Relaxed structures from a DFT study of the gas-phase ligand exchange Al(CH3)2Cl + AlH3 → AlH(CH3)Cl + AlH2(CH3)

They can include metastable forms and fragments. Learned potentials proposed many of the starting structures.

The products' complex (2 Al, 2 C, 1 Cl and 9 H atoms, singlet), relaxed in ωB97X-D3(BJ):
14
pbc="F F F"
Al 0.281 0.196 1.153
C 2.022 0.537 1.916
H 2.282 -0.231 2.664
H 2.047 1.514 2.426
H 2.808 0.537 1.143
C -1.999 -0.526 -1.866
H -2.664 -0.494 -0.989
H -2.118 -1.513 -2.344
H -2.353 0.23 -2.586
Cl -1.498 0.109 2.277
Al -0.154 -0.207 -1.356
H 1.149 -0.154 -2.248
H 0.253 -1.14 0.062
H -0.055 1.141 -0.251
